Relaxed structures from a DFT study of the asymmetric 52.2° grain boundary (5 -11 3)/(-5 -9 7) (Σ31) in fluorite NiSi2

They can include metastable forms and reference structures, such as a clean host or a free molecule. Learned potentials proposed many of the starting structures, and made any amorphous part.

A form of the boundary (73 Ni and 146 Si atoms), relaxed in r2SCAN:
219
Lattice="6.5966 0 -0.004 1.0994 13.6878 0.0125 0.7669 1.45 32.2216" pbc="T T T"
Ni 0 0 0
Si 5.511 4.276 0.115
Si 3.292 13.001 0.308
Ni 1.094 3.559 0.436
Si 6.606 7.977 0.486
Si 3.296 2.87 0.739
Ni 2.199 7.278 0.843
Si 1.078 11.603 1.007
Si 4.376 6.5 1.169
Ni 3.27 10.914 1.312
Si 1.07 1.469 1.451
Si 5.471 10.212 1.605
Ni 3.265 0.79 1.74
Si 2.215 5.115 1.772
Ni 4.384 4.361 2.108
Si 6.558 13.755 2.056
Si 3.269 8.789 2.238
Ni 5.466 8.076 2.465
Si 6.612 3.629 2.58
Si 4.356 12.403 2.755
Si 1.076 7.402 2.869
Ni 6.551 11.664 3.07
Si 4.39 2.284 3.153
Ni 6.519 1.449 3.447
Si 5.49 5.923 3.415
Si 2.175 11.025 3.384
Ni 1.074 5.343 3.693
Si 2.162 1.024 3.882
Si 6.576 9.514 3.937
Si 3.158 4.448 4.174
Ni 2.173 8.896 4.282
Si 4.355 8.103 4.504
Si 7.66 13.138 4.592
Ni 1.059 3.138 4.798
Ni 3.296 12.49 4.806
Si 5.48 11.742 5.144
Ni 3.46 2.423 5.244
Si 2.229 6.699 5.205
Ni 4.405 6.001 5.353
Si 5.67 1.819 5.624
Si 3.279 10.352 5.733
Si 6.684 5.078 5.783
Ni 5.48 9.529 5.924
Si 3.39 0.314 6.107
Si 1.136 8.824 6.39
Si 4.502 4.065 6.56
Si 5.548 7.344 6.746
Ni 6.576 13.088 6.699
Si 1.769 2.767 6.915
Si 2.269 12.613 6.972
Ni 1.16 6.661 7.19
Si 6.616 10.904 7.411
Ni 2.254 10.403 7.791
Si 4.317 9.303 7.885
Ni 2.243 0.758 7.972
Si 6.134 2.621 7.965
Si 2.482 4.736 8.041
Si 5.099 13.134 8.505
Si 6.549 0.431 8.676
Si 5.865 6.286 8.824
Ni 4.658 4.23 8.941
Si 2.35 8.162 8.86
Si 3.497 2.198 9.276
Ni 1.451 6.084 9.565
Si 5.818 10.157 9.567
Si 6.978 4.051 9.748
Si 2.613 11.855 9.687
Ni 4.692 8.065 9.875
Si 3.655 5.994 10.17
Ni 1.444 9.852 10.247
Si 6.93 7.865 10.569
Si 5.905 13.88 10.556
Si 1.507 2.007 10.716
Ni 4.756 11.859 10.651
Si 3.627 9.775 11.029
Ni 1.517 13.632 10.998
Si 4.792 3.851 11.243
Si 6.999 11.605 11.377
Ni 3.709 1.838 11.644
Si 1.5 5.679 11.763
Si 3.652 13.487 11.87
Ni 6.989 3.654 12.067
Si 4.746 7.567 12.113
Si 5.923 1.63 12.339
Ni 3.714 5.515 12.482
Si 1.462 9.393 12.5
Si 2.59 3.485 12.792
Ni 6.953 7.378 12.87
Si 4.747 11.276 12.911
Si 5.891 5.329 13.224
Ni 3.655 9.244 13.312
Si 1.477 13.107 13.33
Si 2.569 7.199 13.618
Ni 6.946 11.087 13.662
Si 3.672 1.274 13.865
Si 5.856 9.053 14.048
Ni 3.652 12.936 14.147
Si 6.986 3.121 14.308
Si 2.543 10.909 14.46
Ni 5.882 1.077 14.592
Si 3.698 4.974 14.731
Si 5.857 12.748 14.883
Ni 2.588 2.955 15.07
Si 6.969 6.835 15.137
Si 1.476 0.923 15.361
Ni 5.897 4.793 15.499
Si 3.669 8.698 15.564
Si 4.791 2.765 15.805
Ni 2.573 6.657 15.889
Si 6.956 10.548 15.95
Si 1.507 4.59 16.281
Ni 5.89 8.481 16.341
Si 3.672 12.373 16.425
Si 4.794 6.44 16.666
Ni 2.565 10.345 16.731
Si 6.987 14.215 16.869
Si 1.494 8.303 17.093
Ni 5.875 12.183 17.16
Si 2.606 2.39 17.347
Si 4.765 10.164 17.499
Ni 2.581 14.061 17.639
Si 5.92 4.228 17.77
Si 1.477 12.017 17.922
Ni 4.811 2.202 18.083
Si 2.607 6.085 18.182
Si 4.791 13.864 18.365
Ni 1.516 4.05 18.568
Si 5.894 7.939 18.612
Si 6.986 2.031 18.9
Ni 4.808 5.894 18.918
Si 2.572 9.808 19.007
Si 3.716 3.862 19.319
Ni 1.51 7.76 19.36
Si 5.873 11.653 19.438
Si 7.001 5.745 19.73
Ni 4.749 9.622 19.748
Si 2.54 13.508 19.891
Si 3.717 7.571 20.117
Ni 1.474 11.483 20.163
Si 4.811 1.651 20.36
Si 6.963 9.459 20.467
Ni 4.754 13.3 20.586
Si 1.464 3.532 20.853
Si 3.671 11.287 20.987
Ni 6.946 1.506 21.232
Si 4.836 5.363 21.201
Si 6.956 13.131 21.514
Ni 3.707 3.279 21.58
Si 2.558 1.257 21.674
Si 1.533 7.272 21.661
Ni 7.019 5.286 21.983
Si 4.808 9.144 22.06
Ni 3.771 7.072 22.355
Si 5.85 3.282 22.544
Si 1.485 11.087 22.482
Si 2.645 4.981 22.663
Ni 7.012 9.054 22.665
Si 4.965 12.94 22.954
Ni 3.805 10.908 23.29
Si 6.113 6.976 23.37
Si 2.598 8.852 23.407
Si 1.914 14.707 23.554
Si 3.364 2.004 23.725
Si 5.981 10.402 24.19
Si 4.146 5.835 24.345
Si 2.329 12.517 24.265
Ni 6.22 14.38 24.258
Ni 6.209 4.735 24.439
Si 1.847 4.233 24.819
Ni 7.303 8.476 25.04
Si 6.194 2.525 25.258
Si 6.693 12.371 25.315
Ni 1.887 2.05 25.532
Si 2.915 7.794 25.484
Si 3.961 11.073 25.67
Si 7.327 6.314 25.84
Si 5.073 14.824 26.123
Ni 2.983 5.609 26.306
Si 1.779 10.06 26.448
Si 5.184 4.786 26.497
Si 2.793 13.319 26.606
Ni 4.058 9.137 26.877
Si 6.234 8.439 27.025
Ni 5.002 12.714 26.986
Si 2.983 3.396 27.086
Ni 5.167 2.648 27.424
Ni 7.404 12 27.432
Si 0.803 2 27.638
Si 4.108 7.035 27.727
Ni 6.29 6.242 27.949
Si 5.305 10.69 28.056
Si 1.887 5.623 28.293
Si 6.301 14.114 28.349
Ni 7.389 9.794 28.537
Si 6.287 4.113 28.846
Si 2.973 9.215 28.815
Ni 1.944 13.689 28.783
Si 4.073 12.853 29.077
Ni 1.912 3.474 29.161
Si 7.387 7.736 29.361
Si 4.106 2.734 29.476
Si 1.851 11.509 29.65
Ni 2.997 7.062 29.765
Si 5.194 6.349 29.992
Ni 4.079 10.777 30.122
Si 1.905 1.382 30.174
Si 6.248 10.022 30.458
Ni 5.198 14.348 30.49
Si 2.992 4.926 30.625
Si 7.393 13.669 30.779
Ni 5.193 4.224 30.918
Si 4.087 8.638 31.061
Si 7.385 3.535 31.223
Ni 6.263 7.86 31.387
Si 5.167 12.268 31.491
Si 1.857 7.161 31.744
Ni 7.369 11.578 31.794
Si 5.171 2.137 31.922
Si 2.952 10.862 32.115
